Relaxed structures: Li4CaSb2

Films of Li4CaSb2 were cut with (11-20) or (10-11) faces. Each has the bulk's composition, and bare surfaces. Indices refer to the conventional cell of the ordered crystal (R-3m). The in-plane lattice was held at the bulk's, and all atoms relaxed.

The (11-20) surface of Li4CaSb2 (R-3m), 9.3 Å film, relaxed in HSE06:
28
Lattice="8.5367 0.0244 0 -2.5563 7.6402 0 0 0 19.9436" pbc="T T F"
Li 7.173 0.644 6.289
Li -1.193 7.021 6.289
Sb 1.257 2.039 6.524
Li 3.971 2.827 6.497
Li 2.01 4.838 6.497
Sb 4.724 5.625 6.524
Ca -1.278 3.82 6.943
Li 3.069 1.007 8.549
Li 2.911 6.657 8.549
Sb 5.74 1.812 8.659
Sb 0.241 5.853 8.659
Li 1.389 3.352 8.902
Li 4.592 4.312 8.902
Ca 0 0 9.045
Ca -1.278 3.82 10.898
Li 5.87 0.492 11.041
Li 0.111 7.173 11.041
Sb 1.519 2.033 11.285
Sb 4.461 5.632 11.285
Li 4.19 2.837 11.395
Li 1.791 4.827 11.395
Ca 0 0 13.001
Li 3.288 1.018 13.447
Sb 6.002 1.805 13.419
Sb -0.021 5.86 13.419
Li 2.693 6.647 13.447
Li 0.085 3.201 13.655
Li 5.895 4.464 13.655

The (11-20) surface of Li4CaSb2 (R-3m), 9.3 Å film, relaxed in PBEsol:
28
Lattice="8.4231 0 0 -2.544 7.6034 0 0 0 19.9436" pbc="T T F"
Li 7.055 0.626 6.305
Li -1.176 6.977 6.305
Li 3.918 2.785 6.503
Li 1.961 4.819 6.503
Sb 1.223 2.025 6.553
Sb 4.656 5.579 6.553
Ca -1.272 3.802 6.967
Li 3.021 1.004 8.578
Li 2.858 6.599 8.578
Sb 5.674 1.784 8.678
Sb 0.205 5.819 8.678
Li 1.381 3.349 8.907
Li 4.498 4.255 8.907
Ca 0 0 9.051
Ca -1.272 3.802 10.893
Li 5.77 0.453 11.037
Li 0.109 7.151 11.037
Sb 1.477 2.017 11.265
Sb 4.402 5.586 11.265
Li 4.13 2.798 11.365
Li 1.749 4.806 11.365
Ca 0 0 12.976
Li 3.233 1.017 13.441
Sb 5.928 1.777 13.391
Sb -0.049 5.827 13.391
Li 2.646 6.587 13.441
Li 0.096 3.176 13.639
Li 5.783 4.428 13.639

The (11-20) surface of Li4CaSb2 (R-3m), 9.3 Å film, relaxed in r2SCAN:
28
Lattice="8.556 0.022 0 -2.5643 7.6641 0 0 0 19.9436" pbc="T T F"
Li 7.185 0.642 6.265
Li -1.193 7.044 6.265
Sb 1.255 2.047 6.517
Li 3.982 2.831 6.472
Li 2.009 4.855 6.472
Sb 4.737 5.639 6.517
Ca -1.282 3.832 6.946
Li 3.082 1.005 8.536
Li 2.91 6.681 8.536
Sb 5.762 1.818 8.661
Sb 0.23 5.868 8.661
Li 1.381 3.362 8.897
Li 4.611 4.324 8.897
Ca 0 0 9.029
Ca -1.282 3.832 10.914
Li 5.893 0.492 11.046
Li 0.099 7.194 11.046
Sb 1.512 2.036 11.282
Sb 4.48 5.651 11.282
Li 4.192 2.849 11.408
Li 1.8 4.837 11.408
Ca 0 0 12.998
Sb 6.019 1.807 13.427
Sb -0.027 5.879 13.427
Li 3.291 1.023 13.472
Li 2.7 6.663 13.472
Li 0.089 3.212 13.679
Li 5.902 4.475 13.679

The (10-11) surface of Li4CaSb2 (R-3m), 7.9 Å film, relaxed in HSE06:
14
Lattice="4.6514 0 0 -2.3257 8.2139 0 0 0 20.2932" pbc="T T F"
Li 2.326 8.033 6.55
Li 0 4.794 7.039
Sb 0 2.032 7.938
Li 2.326 3.251 7.909
Sb 2.326 5.946 8.207
Ca 0 8.2 8.88
Li 0 4.415 9.562
Li 0 1.786 10.731
Ca 2.326 6.215 11.413
Sb 2.326 0.256 12.086
Li 2.326 2.95 12.385
Sb 0 4.169 12.355
Li 0 1.407 13.254
Li 0 6.382 13.743

The (10-11) surface of Li4CaSb2 (R-3m), 7.9 Å film, relaxed in PBEsol:
14
Lattice="4.629 0 0 -2.3145 8.0989 0 0 0 20.2932" pbc="T T F"
Li 2.315 7.898 6.54
Li 0 4.723 7.037
Sb 0 1.986 7.953
Li 2.315 3.192 7.957
Sb 2.315 5.859 8.244
Ca 0 8.068 8.882
Li 0 4.371 9.564
Li 0 1.743 10.729
Ca 2.315 6.145 11.411
Sb 2.315 0.255 12.049
Li 2.315 2.923 12.336
Sb 0 4.129 12.34
Li 0 1.391 13.257
Li 0 6.315 13.753

The (10-11) surface of Li4CaSb2 (R-3m), 7.9 Å film, relaxed in r2SCAN:
14
Lattice="4.666 0 0 -2.333 8.2318 0 0 0 20.2932" pbc="T T F"
Li 2.333 8.05 6.541
Li 0 4.817 7.027
Sb 0 2.035 7.939
Li 2.333 3.257 7.887
Sb 2.333 5.963 8.215
Ca 0 8.22 8.878
Li 0 4.424 9.558
Li 0 1.79 10.735
Ca 2.333 6.227 11.415
Sb 2.333 0.252 12.079
Li 2.333 2.958 12.406
Sb 0 4.18 12.354
Li 0 1.398 13.266
Li 0 6.396 13.752
